Relaxed surfaces of Zr3Ni5Pd4 (P-3m1)

Miller indices refer to the conventional cell with roughly a = 5.5 Å, c = 19.8 Å. A slab's termination, or an adsorbate's site, needn't be the most stable one. Unless it was free, the lattice is the bulk crystal's, which may come from another functional.

A (0001) slab (15 Ni, 12 Pd and 9 Zr atoms), relaxed in RPBE with the first 20 atoms held:
36
Lattice="5.568 0 0 -2.784 4.822 0 0 0 32.7957" pbc="T T F"
Pd 0 1.6 6.244
Pd -1.398 4.022 6.244
Pd 1.398 4.022 6.244
Zr 2.784 1.607 6.5
Zr 0 0 8.526
Ni -1.295 2.467 8.504
Ni 1.295 2.467 8.504
Ni 0 4.711 8.504
Zr 2.784 1.607 10.527
Ni 0 1.756 10.639
Ni -1.263 3.944 10.639
Ni 1.263 3.944 10.639
Zr 0 0 12.724
Ni 2.784 0 12.724
Ni -1.392 2.411 12.724
Ni 1.392 2.411 12.724
Ni 1.521 0.878 14.808
Ni 4.047 0.878 14.808
Ni 2.784 3.066 14.808
Zr 0 3.215 14.92
Zr 0 0 16.838
Ni 2.784 0.115 16.958
Ni 1.491 2.354 16.958
Ni 4.077 2.354 16.958
Zr 0 3.215 19.149
Pd 1.401 0.809 19.187
Pd 4.167 0.809 19.187
Pd 2.784 3.204 19.187
Pd 0 1.584 21.547
Pd -1.412 4.03 21.547
Pd 1.412 4.03 21.547
Zr 2.784 1.607 21.8
Zr 0 3.215 23.769
Pd 1.401 0.809 24.049
Pd 4.167 0.809 24.049
Pd 2.784 3.204 24.049

A (0001) slab with H added as an adsorbate (1 H, 45 Ni, 36 Pd and 27 Zr atoms), relaxed in RPBE with the first 48 atoms held:
109
Lattice="0 9.6441 0 -8.352 4.822 0 0 0 32.7957" pbc="T T F"
Pd -1.401 0.809 6.239
Pd -2.784 3.204 6.239
Pd -6.951 5.631 6.239
Pd -4.185 5.631 6.239
Pd -1.383 5.631 6.239
Pd -5.568 8.026 6.239
Pd 0 8.026 6.239
Pd -6.969 10.453 6.239
Pd -4.167 10.453 6.239
Zr -5.568 3.215 6.517
Zr 0 3.215 6.517
Zr -2.784 8.037 6.517
Zr -2.784 1.607 8.489
Zr -5.568 6.429 8.489
Zr 0 6.429 8.489
Pd 0 1.585 8.738
Pd -6.98 4.03 8.738
Pd -4.156 4.03 8.738
Pd -1.412 4.03 8.738
Pd -2.784 6.407 8.738
Pd -6.94 8.852 8.738
Pd -4.196 8.852 8.738
Pd -1.372 8.852 8.738
Pd -5.568 11.229 8.738
Pd -1.399 0.808 11.098
Zr -5.568 3.215 11.142
Pd -2.784 3.207 11.098
Zr 0 3.215 11.142
Pd -6.953 5.63 11.098
Pd -4.183 5.63 11.098
Pd -1.385 5.63 11.098
Pd -5.568 8.029 11.098
Zr -2.784 8.037 11.142
Pd 0 8.029 11.098
Pd -6.967 10.452 11.098
Pd -4.169 10.452 11.098
Ni -4.08 2.356 13.333
Ni -1.488 2.356 13.333
Ni -5.568 4.933 13.333
Ni 0 4.933 13.333
Ni -6.864 7.178 13.333
Ni -4.272 7.178 13.333
Ni -1.296 7.178 13.333
Ni -2.784 9.755 13.333
Ni -7.056 12 13.333
Zr 0 0 13.466
Zr -2.784 4.822 13.466
Zr -5.568 9.644 13.466
Zr -5.568 3.215 15.368
Zr 0 3.214 15.368
Zr -2.784 8.037 15.368
Ni -1.522 0.879 15.486
Ni -2.784 3.065 15.486
Ni -6.83 5.701 15.486
Ni -4.306 5.701 15.486
Ni -1.262 5.7 15.486
Ni -5.568 7.887 15.486
Ni 0 7.887 15.486
Ni -7.09 10.522 15.486
Ni -4.046 10.523 15.486
Zr 0 0 17.576
Ni -4.182 2.415 17.566
Ni -1.386 2.415 17.566
Ni -5.568 4.815 17.566
Zr -2.784 4.822 17.575
Ni 0 4.815 17.566
Ni -6.966 7.237 17.566
Ni -4.17 7.237 17.566
Ni -1.399 7.236 17.566
Zr -5.568 9.644 17.575
Ni -2.784 9.637 17.566
Ni -6.953 12.058 17.566
Zr -2.783 1.607 19.744
Ni 0 1.75 19.656
Ni -6.837 3.947 19.656
Ni -4.297 3.949 19.653
Ni -1.271 3.948 19.653
Zr -5.569 6.429 19.744
Zr 0 6.43 19.744
Ni -2.783 6.569 19.653
Ni -7.081 8.77 19.653
Ni -4.055 8.771 19.653
Ni -1.515 8.769 19.656
Ni -5.569 11.391 19.653
Zr 0 0 21.75
Ni -4.275 2.468 21.781
Ni -1.295 2.463 21.789
Ni -5.571 4.712 21.789
Ni 0 4.708 21.781
Zr -2.784 4.822 21.765
Ni -7.057 7.285 21.789
Ni -4.077 7.29 21.781
Ni -1.485 7.291 21.789
Ni -2.781 9.534 21.789
Zr -5.568 9.644 21.765
Ni -6.867 12.113 21.789
Zr -2.81 1.622 23.773
Zr -5.542 6.444 23.773
Zr 0 6.399 23.773
Pd -4.173 4.03 24.046
Pd -1.403 4.015 24.046
Pd -2.776 6.421 24.046
Pd -6.949 8.837 24.046
Pd -4.179 8.852 24.046
Pd -5.576 11.243 24.046
Pd 0 1.606 24.067
Pd -6.961 4.019 24.067
Pd -1.391 8.841 24.067
H 0 0 25.012

A (0001) slab with H added as an adsorbate (1 H, 45 Ni, 36 Pd and 27 Zr atoms), relaxed in RPBE with the first 48 atoms held:
109
Lattice="0 9.6441 0 -8.352 4.822 0 0 0 32.7957" pbc="T T F"
Pd -1.401 0.809 6.239
Pd -2.784 3.204 6.239
Pd -6.951 5.631 6.239
Pd -4.185 5.631 6.239
Pd -1.383 5.631 6.239
Pd -5.568 8.026 6.239
Pd 0 8.026 6.239
Pd -6.969 10.453 6.239
Pd -4.167 10.453 6.239
Zr -5.568 3.215 6.517
Zr 0 3.215 6.517
Zr -2.784 8.037 6.517
Zr -2.784 1.607 8.489
Zr -5.568 6.429 8.489
Zr 0 6.429 8.489
Pd 0 1.585 8.738
Pd -6.98 4.03 8.738
Pd -4.156 4.03 8.738
Pd -1.412 4.03 8.738
Pd -2.784 6.407 8.738
Pd -6.94 8.852 8.738
Pd -4.196 8.852 8.738
Pd -1.372 8.852 8.738
Pd -5.568 11.229 8.738
Pd -1.399 0.808 11.098
Zr -5.568 3.215 11.142
Pd -2.784 3.207 11.098
Zr 0 3.215 11.142
Pd -6.953 5.63 11.098
Pd -4.183 5.63 11.098
Pd -1.385 5.63 11.098
Pd -5.568 8.029 11.098
Zr -2.784 8.037 11.142
Pd 0 8.029 11.098
Pd -6.967 10.452 11.098
Pd -4.169 10.452 11.098
Ni -4.08 2.356 13.333
Ni -1.488 2.356 13.333
Ni -5.568 4.933 13.333
Ni 0 4.933 13.333
Ni -6.864 7.178 13.333
Ni -4.272 7.178 13.333
Ni -1.296 7.178 13.333
Ni -2.784 9.755 13.333
Ni -7.056 12 13.333
Zr 0 0 13.466
Zr -2.784 4.822 13.466
Zr -5.568 9.644 13.466
Zr -5.569 3.215 15.368
Zr 0.001 3.215 15.368
Zr -2.784 8.036 15.368
Ni -1.521 0.878 15.487
Ni -2.784 3.065 15.487
Ni -6.831 5.7 15.487
Ni -4.306 5.7 15.487
Ni -1.262 5.701 15.487
Ni -5.568 7.886 15.487
Ni 0 7.888 15.487
Ni -7.089 10.523 15.487
Ni -4.046 10.523 15.487
Zr -0.001 0 17.577
Ni -4.186 2.417 17.565
Ni -1.384 2.416 17.565
Ni -5.569 4.817 17.568
Zr -2.783 4.822 17.577
Ni -6.965 7.236 17.568
Ni -4.17 7.234 17.569
Ni -1.397 7.236 17.568
Ni -8.35 9.638 17.569
Zr -5.567 9.643 17.577
Ni -2.784 9.634 17.565
Ni -6.956 12.058 17.568
Zr -2.787 1.609 19.74
Ni -0.001 1.753 19.657
Ni -6.835 3.946 19.655
Ni -4.297 3.951 19.655
Ni -1.272 3.95 19.655
Ni -2.781 6.572 19.66
Ni -7.082 8.766 19.66
Ni -4.057 8.771 19.655
Ni -1.519 8.768 19.657
Ni -5.571 11.39 19.655
Zr -5.571 6.43 19.752
Zr -0.002 6.431 19.752
Zr -0.006 0.003 21.744
Ni -4.263 2.461 21.783
Ni -1.318 2.455 21.789
Ni -5.561 4.706 21.787
Ni -0.003 4.706 21.786
Zr -2.783 4.824 21.768
Ni -7.078 7.285 21.803
Ni -4.077 7.293 21.786
Ni -1.496 7.309 21.803
Zr -5.569 9.642 21.768
Ni -2.785 9.558 21.789
Ni -6.856 12.107 21.787
Zr -2.799 1.616 23.809
Zr -5.536 6.435 23.781
Zr -8.341 11.221 23.781
Pd -6.945 4.01 24.012
Pd -1.393 4.02 24.047
Pd -2.77 6.418 24.049
Pd -6.943 8.834 24.049
Pd -4.178 8.841 24.047
Pd -4.16 4.022 24.052
Pd -8.328 6.428 24.053
Pd -1.379 8.82 24.053
Pd -5.563 11.236 24.052
H -1.001 0.578 25.109

A (0001) slab with H added as an adsorbate (1 H, 45 Ni, 36 Pd and 27 Zr atoms), relaxed in RPBE with the first 60 atoms held:
109
Lattice="0 9.6441 0 -8.352 4.822 0 0 0 32.7957" pbc="T T F"
Pd 0 1.6 6.244
Pd -6.966 4.022 6.244
Pd -4.17 4.022 6.244
Pd -1.398 4.022 6.244
Pd -2.784 6.422 6.244
Pd -6.954 8.844 6.244
Pd -4.182 8.844 6.244
Pd -1.386 8.844 6.244
Pd -5.568 11.244 6.244
Zr -2.784 1.607 6.5
Zr -5.568 6.429 6.5
Zr 0 6.429 6.5
Zr 0 0 8.526
Ni -4.273 2.467 8.504
Ni -1.295 2.467 8.504
Ni -5.568 4.711 8.504
Ni 0 4.711 8.504
Zr -2.784 4.822 8.526
Ni -7.057 7.289 8.504
Ni -4.079 7.289 8.504
Ni -1.489 7.289 8.504
Ni -2.784 9.533 8.504
Zr -5.568 9.644 8.526
Ni -6.863 12.111 8.504
Zr -2.784 1.607 10.527
Zr -5.568 6.429 10.527
Zr 0 6.429 10.527
Ni 0 1.756 10.639
Ni -6.831 3.944 10.639
Ni -4.305 3.944 10.639
Ni -1.263 3.944 10.639
Ni -2.784 6.578 10.639
Ni -7.089 8.766 10.639
Ni -4.047 8.766 10.639
Ni -1.521 8.766 10.639
Ni -5.568 11.4 10.639
Zr 0 0 12.724
Ni -4.176 2.411 12.724
Ni -1.392 2.411 12.724
Ni -5.568 4.822 12.724
Zr -2.784 4.822 12.724
Ni 0 4.822 12.724
Ni -6.96 7.233 12.724
Ni -4.176 7.233 12.724
Ni -1.392 7.233 12.724
Zr -5.568 9.644 12.724
Ni -2.784 9.644 12.724
Ni -6.96 12.055 12.724
Ni -1.521 0.878 14.808
Ni -2.784 3.066 14.808
Ni -6.831 5.7 14.808
Ni -4.305 5.7 14.808
Ni -1.263 5.7 14.808
Ni -5.568 7.888 14.808
Ni 0 7.888 14.808
Ni -7.089 10.522 14.808
Ni -4.047 10.522 14.808
Zr -5.568 3.215 14.92
Zr 0 3.215 14.92
Zr -2.784 8.037 14.92
Zr -2.782 4.821 16.838
Zr -5.568 9.646 16.838
Zr -0.002 9.643 16.838
Ni -4.076 2.354 16.959
Ni -1.492 2.353 16.958
Ni -5.568 4.938 16.958
Ni 0 4.937 16.958
Ni -6.86 7.175 16.958
Ni -4.276 7.175 16.958
Ni -1.293 7.175 16.959
Ni -2.785 9.759 16.958
Ni -7.06 11.998 16.958
Zr -5.568 3.214 19.141
Zr 0 3.215 19.141
Zr -2.784 8.037 19.141
Pd -1.401 0.81 19.187
Pd -2.785 3.204 19.187
Pd -6.951 5.631 19.19
Pd -4.185 5.631 19.19
Pd -1.384 5.632 19.187
Pd -5.568 8.027 19.19
Pd -6.97 10.452 19.187
Pd -4.167 10.452 19.187
Pd -8.351 12.849 19.187
Pd -1.414 4.031 21.545
Pd -1.371 8.853 21.544
Pd -5.568 11.226 21.544
Pd -6.979 4.032 21.553
Pd -4.157 4.032 21.553
Pd -8.35 6.406 21.553
Pd -2.786 6.406 21.553
Pd -6.939 8.851 21.553
Pd -4.197 8.85 21.553
Zr -2.784 1.608 21.801
Zr -5.568 6.429 21.753
Zr 0 6.429 21.801
Zr -0.033 3.234 23.754
Zr -2.751 8.056 23.754
Zr -5.568 12.821 23.754
Pd -6.955 5.629 24.05
Pd -5.568 8.03 24.05
Pd -1.396 0.818 24.051
Pd -2.795 3.205 24.052
Pd -4.182 5.629 24.051
Pd -1.389 5.64 24.052
Pd -6.974 10.444 24.051
Pd -4.162 10.444 24.052
Pd -8.341 12.849 24.052
H -5.568 6.43 25.002

A (0001) slab with CO added as an adsorbate (1 C, 45 Ni, 1 O, 36 Pd and 27 Zr atoms), relaxed in RPBE with the first 48 atoms held:
110
Lattice="0 9.6441 0 -8.352 4.822 0 0 0 32.7957" pbc="T T F"
Pd -1.401 0.809 6.239
Pd -2.784 3.204 6.239
Pd -6.951 5.631 6.239
Pd -4.185 5.631 6.239
Pd -1.383 5.631 6.239
Pd -5.568 8.026 6.239
Pd 0 8.026 6.239
Pd -6.969 10.453 6.239
Pd -4.167 10.453 6.239
Zr -5.568 3.215 6.517
Zr 0 3.215 6.517
Zr -2.784 8.037 6.517
Zr -2.784 1.607 8.489
Zr -5.568 6.429 8.489
Zr 0 6.429 8.489
Pd 0 1.585 8.738
Pd -6.98 4.03 8.738
Pd -4.156 4.03 8.738
Pd -1.412 4.03 8.738
Pd -2.784 6.407 8.738
Pd -6.94 8.852 8.738
Pd -4.196 8.852 8.738
Pd -1.372 8.852 8.738
Pd -5.568 11.229 8.738
Pd -1.399 0.808 11.098
Zr -5.568 3.215 11.142
Pd -2.784 3.207 11.098
Zr 0 3.215 11.142
Pd -6.953 5.63 11.098
Pd -4.183 5.63 11.098
Pd -1.385 5.63 11.098
Pd -5.568 8.029 11.098
Zr -2.784 8.037 11.142
Pd 0 8.029 11.098
Pd -6.967 10.452 11.098
Pd -4.169 10.452 11.098
Ni -4.08 2.356 13.333
Ni -1.488 2.356 13.333
Ni -5.568 4.933 13.333
Ni 0 4.933 13.333
Ni -6.864 7.178 13.333
Ni -4.272 7.178 13.333
Ni -1.296 7.178 13.333
Ni -2.784 9.755 13.333
Ni -7.056 12 13.333
Zr 0 0 13.466
Zr -2.784 4.822 13.466
Zr -5.568 9.644 13.466
Zr -5.568 3.215 15.364
Zr 0 3.214 15.364
Zr -2.784 8.037 15.364
Ni -1.521 0.878 15.488
Ni -2.784 3.064 15.488
Ni -6.831 5.7 15.488
Ni -4.307 5.701 15.488
Ni -1.261 5.701 15.488
Ni -5.568 7.886 15.488
Ni 0 7.887 15.488
Ni -7.091 10.523 15.488
Ni -4.045 10.523 15.488
Zr 0 0 17.57
Ni -4.184 2.416 17.569
Ni -1.386 2.414 17.569
Ni -5.569 4.816 17.569
Zr -2.784 4.822 17.569
Ni 0 4.813 17.569
Ni -6.966 7.236 17.569
Ni -4.168 7.238 17.569
Ni -1.397 7.237 17.569
Zr -5.568 9.644 17.569
Ni -2.783 9.638 17.569
Ni -6.955 12.059 17.569
Zr -2.787 1.609 19.741
Ni 0 1.749 19.661
Ni -6.837 3.947 19.661
Ni -1.273 3.945 19.658
Ni -4.299 3.952 19.658
Zr -5.565 6.431 19.741
Zr 0 6.426 19.741
Ni -2.78 6.569 19.658
Ni -7.079 8.767 19.658
Ni -4.053 8.774 19.658
Ni -1.515 8.769 19.661
Ni -5.572 11.391 19.658
Zr 0 0 21.731
Ni -1.293 2.45 21.798
Ni -4.294 2.479 21.784
Ni -5.584 4.717 21.798
Ni 0 4.685 21.784
Zr -2.784 4.822 21.763
Ni -7.059 7.272 21.798
Ni -4.058 7.301 21.784
Ni -1.475 7.3 21.798
Ni -2.768 9.539 21.798
Zr -5.568 9.644 21.763
Ni -6.877 12.122 21.798
Zr -2.848 1.644 23.758
Zr 0 6.356 23.758
Zr -5.505 6.466 23.758
Pd 0 1.605 24.11
Pd -6.962 4.019 24.11
Pd -4.183 4.043 24.054
Pd -1.41 4 24.054
Pd -2.759 6.423 24.054
Pd -6.942 8.822 24.054
Pd -1.39 8.841 24.11
Pd -4.169 8.865 24.054
Pd -5.593 11.245 24.054
C 0 0 25.495
O 0 0 26.681

A (0001) slab with CO added as an adsorbate (1 C, 45 Ni, 1 O, 36 Pd and 27 Zr atoms), relaxed in RPBE with the first 60 atoms held:
110
Lattice="0 9.6441 0 -8.352 4.822 0 0 0 32.7957" pbc="T T F"
Pd 0 1.6 6.244
Pd -6.966 4.022 6.244
Pd -4.17 4.022 6.244
Pd -1.398 4.022 6.244
Pd -2.784 6.422 6.244
Pd -6.954 8.844 6.244
Pd -4.182 8.844 6.244
Pd -1.386 8.844 6.244
Pd -5.568 11.244 6.244
Zr -2.784 1.607 6.5
Zr -5.568 6.429 6.5
Zr 0 6.429 6.5
Zr 0 0 8.526
Ni -4.273 2.467 8.504
Ni -1.295 2.467 8.504
Ni -5.568 4.711 8.504
Ni 0 4.711 8.504
Zr -2.784 4.822 8.526
Ni -7.057 7.289 8.504
Ni -4.079 7.289 8.504
Ni -1.489 7.289 8.504
Ni -2.784 9.533 8.504
Zr -5.568 9.644 8.526
Ni -6.863 12.111 8.504
Zr -2.784 1.607 10.527
Zr -5.568 6.429 10.527
Zr 0 6.429 10.527
Ni 0 1.756 10.639
Ni -6.831 3.944 10.639
Ni -4.305 3.944 10.639
Ni -1.263 3.944 10.639
Ni -2.784 6.578 10.639
Ni -7.089 8.766 10.639
Ni -4.047 8.766 10.639
Ni -1.521 8.766 10.639
Ni -5.568 11.4 10.639
Zr 0 0 12.724
Ni -4.176 2.411 12.724
Ni -1.392 2.411 12.724
Ni -5.568 4.822 12.724
Zr -2.784 4.822 12.724
Ni 0 4.822 12.724
Ni -6.96 7.233 12.724
Ni -4.176 7.233 12.724
Ni -1.392 7.233 12.724
Zr -5.568 9.644 12.724
Ni -2.784 9.644 12.724
Ni -6.96 12.055 12.724
Ni -1.521 0.878 14.808
Ni -2.784 3.066 14.808
Ni -6.831 5.7 14.808
Ni -4.305 5.7 14.808
Ni -1.263 5.7 14.808
Ni -5.568 7.888 14.808
Ni 0 7.888 14.808
Ni -7.089 10.522 14.808
Ni -4.047 10.522 14.808
Zr -5.568 3.215 14.92
Zr 0 3.215 14.92
Zr -2.784 8.037 14.92
Zr -8.35 4.821 16.834
Zr -2.784 4.824 16.834
Zr -5.57 9.643 16.834
Ni -4.076 2.354 16.962
Ni -1.492 2.354 16.962
Ni -5.568 4.936 16.961
Ni 0 4.936 16.961
Ni -6.861 7.176 16.961
Ni -4.275 7.176 16.961
Ni -1.293 7.176 16.961
Ni -2.784 9.759 16.962
Ni -7.059 11.998 16.961
Zr -5.569 3.215 19.134
Zr -8.351 8.037 19.134
Zr -2.784 8.036 19.134
Pd -1.401 0.809 19.201
Pd -2.784 3.204 19.201
Pd -6.954 5.634 19.192
Pd -4.186 5.627 19.192
Pd -1.382 5.627 19.192
Pd -5.564 8.027 19.192
Pd -0.004 8.027 19.192
Pd -6.966 10.456 19.192
Pd -4.167 10.453 19.201
Pd -6.984 4.032 21.548
Pd -2.784 6.401 21.548
Pd -6.936 8.854 21.548
Pd -0.006 1.587 21.567
Pd -4.155 4.023 21.567
Pd -1.413 4.023 21.567
Pd -4.19 8.856 21.567
Pd -1.378 8.856 21.567
Pd -5.562 11.231 21.567
Zr -2.784 1.607 21.719
Zr -5.568 6.429 21.796
Zr 0 6.429 21.796
Zr -5.635 3.253 23.767
Zr -2.784 7.96 23.767
Zr -8.285 8.075 23.767
Pd -1.397 0.807 24.087
Pd -2.784 3.208 24.087
Pd -4.195 5.61 24.059
Pd -1.373 5.61 24.059
Pd -6.964 5.65 24.059
Pd -5.545 8.028 24.059
Pd -0.023 8.028 24.059
Pd -6.956 10.472 24.059
Pd -4.171 10.451 24.087
C -2.784 1.607 25.471
O -2.784 1.607 26.659

A (0001) slab with CO added as an adsorbate (1 C, 45 Ni, 1 O, 36 Pd and 27 Zr atoms), relaxed in RPBE with the first 60 atoms held:
110
Lattice="0 9.6441 0 -8.352 4.822 0 0 0 32.7957" pbc="T T F"
Pd 0 1.6 6.244
Pd -6.966 4.022 6.244
Pd -4.17 4.022 6.244
Pd -1.398 4.022 6.244
Pd -2.784 6.422 6.244
Pd -6.954 8.844 6.244
Pd -4.182 8.844 6.244
Pd -1.386 8.844 6.244
Pd -5.568 11.244 6.244
Zr -2.784 1.607 6.5
Zr -5.568 6.429 6.5
Zr 0 6.429 6.5
Zr 0 0 8.526
Ni -4.273 2.467 8.504
Ni -1.295 2.467 8.504
Ni -5.568 4.711 8.504
Ni 0 4.711 8.504
Zr -2.784 4.822 8.526
Ni -7.057 7.289 8.504
Ni -4.079 7.289 8.504
Ni -1.489 7.289 8.504
Ni -2.784 9.533 8.504
Zr -5.568 9.644 8.526
Ni -6.863 12.111 8.504
Zr -2.784 1.607 10.527
Zr -5.568 6.429 10.527
Zr 0 6.429 10.527
Ni 0 1.756 10.639
Ni -6.831 3.944 10.639
Ni -4.305 3.944 10.639
Ni -1.263 3.944 10.639
Ni -2.784 6.578 10.639
Ni -7.089 8.766 10.639
Ni -4.047 8.766 10.639
Ni -1.521 8.766 10.639
Ni -5.568 11.4 10.639
Zr 0 0 12.724
Ni -4.176 2.411 12.724
Ni -1.392 2.411 12.724
Ni -5.568 4.822 12.724
Zr -2.784 4.822 12.724
Ni 0 4.822 12.724
Ni -6.96 7.233 12.724
Ni -4.176 7.233 12.724
Ni -1.392 7.233 12.724
Zr -5.568 9.644 12.724
Ni -2.784 9.644 12.724
Ni -6.96 12.055 12.724
Ni -1.521 0.878 14.808
Ni -2.784 3.066 14.808
Ni -6.831 5.7 14.808
Ni -4.305 5.7 14.808
Ni -1.263 5.7 14.808
Ni -5.568 7.888 14.808
Ni 0 7.888 14.808
Ni -7.089 10.522 14.808
Ni -4.047 10.522 14.808
Zr -5.568 3.215 14.92
Zr 0 3.215 14.92
Zr -2.784 8.037 14.92
Zr 0 -0.001 16.835
Zr -2.785 4.822 16.835
Zr -5.567 9.644 16.835
Ni -4.076 2.353 16.956
Ni -1.488 2.355 16.957
Ni -5.568 4.937 16.956
Ni 0 4.933 16.957
Ni -6.864 7.177 16.957
Ni -4.276 7.175 16.956
Ni -1.292 7.176 16.956
Ni -2.784 9.759 16.956
Ni -7.06 11.998 16.956
Zr -5.568 3.215 19.149
Zr -2.784 8.037 19.149
Pd -1.4 0.808 19.18
Pd -2.784 3.205 19.18
Zr 0 3.215 19.167
Pd -6.952 5.63 19.18
Pd -4.184 5.63 19.182
Pd -1.384 5.63 19.18
Pd -5.568 8.027 19.18
Pd 0 8.028 19.182
Pd -6.968 10.452 19.18
Pd -4.168 10.452 19.182
Pd 0 1.582 21.546
Pd -4.158 4.03 21.547
Pd -1.414 4.031 21.546
Pd -2.785 6.408 21.547
Pd -6.938 8.853 21.546
Pd -4.194 8.852 21.547
Pd -1.372 8.85 21.547
Pd -5.567 11.23 21.547
Pd -6.98 13.672 21.547
Zr -2.779 1.61 21.769
Zr -5.573 6.432 21.769
Zr 0 6.423 21.769
Zr -5.568 3.215 23.785
Zr -2.784 8.037 23.785
Zr 0 3.215 23.859
Pd -2.797 3.207 24.009
Pd -6.947 5.618 24.009
Pd -4.187 5.632 24.018
Pd -1.392 5.641 24.009
Pd -5.555 8.029 24.009
Pd 0 8.024 24.018
Pd -1.405 10.44 24.009
Pd -6.96 10.463 24.009
Pd -4.165 10.454 24.018
C 0 3.215 26.214
O 0 3.215 27.364
